Relaxed surfaces of AgAu3Bi2 (R-3m)

Miller indices refer to the conventional cell with roughly a = 5.7 Å, c = 13.9 Å. A slab's termination, or an adsorbate's site, needn't be the most stable one. Unless it was free, the lattice is the bulk crystal's, which may come from another functional.

A (0001) slab (6 Ag, 18 Au and 12 Bi atoms), relaxed in r2SCAN+rVV10 with the first 14 atoms held:
36
Lattice="5.5942 0 0 0 9.6894 0 0 0 28.5412" pbc="T T F"
Bi 0 3.23 11.924
Bi 2.797 8.075 11.924
Ag 0 0 12.55
Ag 2.797 4.845 12.55
Bi 2.797 1.615 13.176
Bi 0 6.46 13.176
Au 0 1.615 14.897
Au 1.399 4.037 14.897
Au 4.196 4.037 14.897
Au 2.797 6.46 14.897
Au 1.399 8.882 14.897
Au 4.196 8.882 14.897
Bi 2.797 1.615 16.617
Bi 0 6.46 16.617
Bi 0 9.587 7.6
Ag 2.797 1.249 7.922
Ag 0 6.586 7.931
Bi 2.797 7.917 8.467
Bi 0 3.503 8.64
Au 2.797 3.277 9.916
Au 1.411 5.669 10.232
Au 4.183 5.669 10.232
Au 1.397 0.873 10.292
Au 4.197 0.873 10.292
Au 0 8.111 10.296
Ag 0 3.221 17.231
Ag 2.797 8.083 17.265
Bi 0 9.67 17.633
Bi 2.797 4.911 18.481
Au 0 4.874 19.531
Au 1.4 2.431 19.606
Au 4.194 2.431 19.606
Au 1.389 7.301 19.66
Au 4.205 7.301 19.66
Au 2.797 0.036 19.762
Bi 0 0 20.901

A (0001) slab (3 Ag, 9 Au and 6 Bi atoms), relaxed in r2SCAN+rVV10 with the first 6 atoms held:
18
Lattice="5.5942 0 0 -2.7971 4.8447 0 0 0 26.8204" pbc="T T F"
Au 1.399 0.807 11.924
Au 4.196 0.807 11.924
Au 2.797 3.23 11.924
Bi 0 3.23 13.645
Ag 0 0 14.271
Bi 2.797 1.615 14.897
Au -1.394 2.425 7.295
Au 1.394 2.425 7.295
Au 0 4.84 7.295
Bi 0 0 8.338
Ag 2.797 1.615 9.63
Bi 0 3.23 10.215
Au 0 1.614 16.597
Au -1.4 4.038 16.597
Au 1.4 4.038 16.597
Bi 2.797 1.615 18.304
Ag 0 3.23 18.93
Bi 0 0 19.327

A (10-11) slab (6 Ag, 18 Au and 12 Bi atoms), relaxed in r2SCAN+rVV10 with the first 14 atoms held:
36
Lattice="5.6976 0 0 -0.205 9.7474 0 0 0 28.2035" pbc="T T F"
Bi 4.383 0.741 11.811
Bi 1.431 5.615 11.811
Au 1.476 2.379 12.371
Au 4.222 7.253 12.371
Bi 4.266 4.017 12.931
Bi 1.315 8.891 12.931
Au 0.102 1.548 14.662
Ag 2.951 1.548 14.662
Au 1.476 3.984 14.662
Ag 0 6.421 14.662
Au 2.849 6.421 14.662
Au 4.222 8.858 14.662
Bi 4.383 3.952 16.392
Bi 1.431 8.825 16.392
Bi 4.319 7.202 7.04
Au 1.593 7.924 7.733
Au 4.106 4.492 7.89
Bi 1.281 5.079 8.23
Bi 3.576 0.484 8.444
Au 5.213 8.115 9.612
Au 2.726 3.057 9.911
Ag 5.56 2.979 9.962
Au 1.295 0.596 10.179
Ag 2.488 7.886 10.299
Au 4.328 5.501 10.378
Au 4.492 0.651 16.941
Au 1.48 5.649 16.978
Bi 4.283 7.17 17.352
Bi 1.518 2.446 18.155
Au 4.357 2.411 19.111
Au 2.838 9.647 19.243
Au -0.014 4.868 19.277
Ag 2.864 4.826 19.4
Ag 0.001 9.706 19.359
Au 1.427 7.271 19.469
Bi 4.285 7.255 20.576

A (10-14) slab (5 Ag, 15 Au and 10 Bi atoms), relaxed in r2SCAN+rVV10 with the first 12 atoms held:
30
Lattice="5.5942 0 0 0 7.9849 0 0 0 27.3073" pbc="T T F"
Ag 0 0.293 11.534
Au 2.797 4.285 11.534
Bi 0 5.296 12.926
Au 1.399 2.325 12.958
Au 4.196 2.325 12.958
Bi 2.797 7.339 12.989
Au 0 0.366 14.382
Ag 2.797 4.358 14.382
Bi 2.797 1.377 15.774
Bi 0 3.42 15.837
Au 1.399 6.391 15.805
Au 4.196 6.391 15.805
Bi 0 4.655 7.201
Au 1.415 2.172 7.412
Au 4.179 2.172 7.412
Bi 2.797 7.551 7.384
Au 0 0.001 8.456
Ag 2.797 4.393 8.496
Au 1.41 6.269 10.103
Au 4.184 6.269 10.103
Bi 0 3.411 10.166
Bi 2.797 1.282 10.285
Ag 0 0.59 17.099
Au 2.797 4.303 17.093
Bi 0 5.294 18.751
Au 1.394 2.598 18.908
Au 4.2 2.598 18.908
Bi 2.797 7.912 18.937
Au 0 0.263 19.782
Ag 2.797 4.959 19.77

A (01-15) slab (10 Ag, 30 Au and 20 Bi atoms), relaxed in r2SCAN+rVV10:
60
Lattice="5.5942 0 0 0 18.6793 0 0 0 26.6338" pbc="T T F"
Au 2.797 3.624 7.708
Bi 0 8.623 8.232
Bi 2.797 17.593 8.182
Au 1.367 1.361 8.265
Au 4.228 1.361 8.265
Ag 2.797 6.185 8.436
Bi 0 4.133 8.454
Au 1.397 11.095 8.544
Au 4.197 11.095 8.544
Ag 0 15.042 8.676
Bi 2.797 13.625 8.784
Au 0 17.794 9.275
Au 2.797 8.711 9.437
Bi 0 12.847 10.734
Ag 0 1.717 10.767
Bi 2.797 3.605 10.788
Au 1.398 6.695 10.844
Au 4.196 6.695 10.844
Au 1.398 16.018 10.916
Au 4.196 16.018 10.916
Ag 2.797 11.056 11.064
Bi 2.797 0.125 11.246
Bi 0 9.456 11.337
Au 0 4.421 11.687
Au 2.797 13.772 11.849
Bi 2.797 8.774 13.104
Bi 0 18.154 13.07
Au 1.391 2.355 13.209
Au 4.203 2.355 13.209
Ag 0 7.077 13.317
Ag 2.797 16.416 13.317
Au 1.391 11.799 13.425
Au 4.203 11.799 13.425
Bi 2.797 5.38 13.53
Bi 0 14.679 13.564
Au 2.797 0.381 14.784
Au 0 9.732 14.947
Bi 0 4.697 15.297
Bi 2.797 14.028 15.388
Ag 2.797 3.097 15.57
Au 1.398 16.815 15.718
Au 4.196 16.815 15.718
Au 1.398 7.458 15.79
Au 4.196 7.458 15.79
Bi 2.797 10.548 15.846
Bi 0 1.306 15.9
Ag 0 12.437 15.867
Au 2.797 5.443 17.197
Au 0 15.039 17.359
Bi 2.797 0.528 17.849
Ag 0 17.791 17.958
Au 1.397 3.059 18.09
Au 4.197 3.059 18.09
Ag 2.797 7.968 18.197
Bi 0 10.02 18.18
Bi 0 5.53 18.402
Au 1.367 12.792 18.369
Au 4.228 12.792 18.369
Bi 2.797 15.24 18.452
Au 2.797 10.529 18.926

A (10-17) slab (12 Ag, 36 Au and 24 Bi atoms), relaxed in r2SCAN+rVV10 with the first 26 atoms held:
72
Lattice="5.5942 0 0 0 24.4801 0 0 0 25.6069" pbc="T T F"
Au 0 5.991 10.946
Au 2.797 18.231 10.946
Bi 0 0.857 11.214
Bi 2.797 13.097 11.214
Au 1.399 3.754 11.875
Au 4.196 3.754 11.875
Ag 2.797 9.874 11.875
Au 1.399 15.994 11.875
Au 4.196 15.994 11.875
Ag 0 22.114 11.875
Bi 2.797 6.651 12.535
Bi 0 18.891 12.535
Au 2.797 1.517 12.803
Au 0 13.757 12.803
Bi 0 8.623 13.072
Bi 2.797 20.863 13.072
Ag 0 5.4 13.732
Au 1.399 11.52 13.732
Au 4.196 11.52 13.732
Ag 2.797 17.64 13.732
Au 1.399 23.76 13.732
Au 4.196 23.76 13.732
Bi 0 2.177 14.393
Bi 2.797 14.417 14.393
Au 2.797 9.283 14.661
Au 0 21.523 14.661
Bi 0 10.324 7.62
Bi 2.797 22.654 7.561
Au 2.797 3.045 7.679
Au 1.366 0.592 7.984
Au 4.228 0.592 7.984
Ag 0 6.425 8.228
Au 1.393 12.778 8.195
Au 4.201 12.778 8.195
Ag 2.797 18.633 8.251
Bi 0 3.196 8.65
Bi 2.797 15.249 8.729
Au 2.797 10.41 8.896
Au 0 22.737 8.903
Bi 2.797 5.633 9.145
Bi 0 17.908 9.289
Au 1.39 8.257 9.924
Au 4.204 8.257 9.924
Ag 0 14.574 9.902
Au 1.397 20.51 9.886
Au 4.197 20.51 9.886
Ag 2.797 1.938 10.144
Bi 2.797 23.178 10.73
Bi 0 11.012 10.798
Bi 2.797 4.262 14.809
Bi 0 16.576 14.877
Ag 0 13.336 15.463
Ag 2.797 0.7 15.705
Au 1.407 7.017 15.683
Au 4.187 7.017 15.683
Au 1.4 19.245 15.72
Au 4.194 19.245 15.72
Bi 2.797 21.846 16.318
Bi 0 9.641 16.462
Au 0 4.864 16.711
Au 2.797 17.017 16.704
Bi 0 0.025 16.877
Bi 2.797 12.078 16.957
Au 1.404 2.496 17.412
Au 4.19 2.496 17.412
Ag 2.797 8.849 17.379
Ag 0 21.121 17.356
Au 1.431 14.682 17.623
Au 4.163 14.682 17.623
Au 0 12.229 17.928
Bi 2.797 4.95 17.987
Bi 0 17.1 18.046

A (20-25) slab (12 Ag, 36 Au and 24 Bi atoms), relaxed in r2SCAN+rVV10 with the first 26 atoms held:
72
Lattice="5.5942 0 0 0 24.7647 0 0 0 25.4788" pbc="T T F"
Ag 0 9.223 10.903
Ag 2.797 21.605 10.903
Bi 2.797 2.031 11.107
Bi 0 14.413 11.107
Au 2.797 5.338 11.821
Au 1.399 11.529 11.821
Au 4.196 11.529 11.821
Au 0 17.72 11.821
Au 1.399 23.911 11.821
Au 4.196 23.911 11.821
Bi 2.797 8.645 12.536
Bi 0 21.027 12.536
Ag 0 1.452 12.739
Ag 2.797 13.835 12.739
Bi 0 6.642 12.943
Bi 2.797 19.025 12.943
Au 1.399 3.758 13.658
Au 4.196 3.758 13.658
Au 0 9.949 13.658
Au 1.399 16.14 13.658
Au 4.196 16.14 13.658
Au 2.797 22.332 13.658
Bi 2.797 0.874 14.372
Bi 0 13.256 14.372
Ag 2.797 6.064 14.576
Ag 0 18.446 14.576
Bi 0 4.516 7.437
Bi 2.797 16.927 7.552
Ag 0 24.464 7.568
Au 1.433 2.145 7.981
Au 4.161 2.145 7.981
Au 0 8.731 8.263
Au 1.391 14.551 8.256
Au 4.204 14.551 8.256
Au 2.797 21.097 8.256
Bi 0 11.969 8.715
Bi 2.797 24.322 8.675
Ag 2.797 4.525 8.882
Ag 0 16.958 8.904
Bi 2.797 9.355 9.023
Bi 0 21.761 8.974
Au 2.797 12.51 9.646
Au 1.402 6.833 9.859
Au 4.192 6.833 9.859
Au 1.398 19.221 9.862
Au 4.197 19.221 9.862
Au 0 0.823 10.094
Bi 0 4.213 10.605
Bi 2.797 16.553 10.72
Bi 0 23.498 14.759
Bi 2.797 11.074 14.874
Au 2.797 14.464 15.385
Au 1.395 8.454 15.62
Au 4.2 8.454 15.62
Au 1.4 20.83 15.617
Au 4.195 20.83 15.617
Au 0 2.777 15.833
Bi 0 5.932 16.456
Bi 2.797 18.291 16.504
Ag 0 10.762 16.597
Ag 2.797 23.093 16.575
Bi 2.797 3.318 16.763
Bi 0 15.73 16.804
Au 1.406 0.736 17.222
Au 4.188 0.736 17.222
Au 2.797 6.556 17.216
Au 0 18.955 17.223
Au 1.364 13.142 17.498
Au 4.23 13.142 17.498
Ag 2.797 15.588 17.911
Bi 0 23.125 17.927
Bi 2.797 10.771 18.041
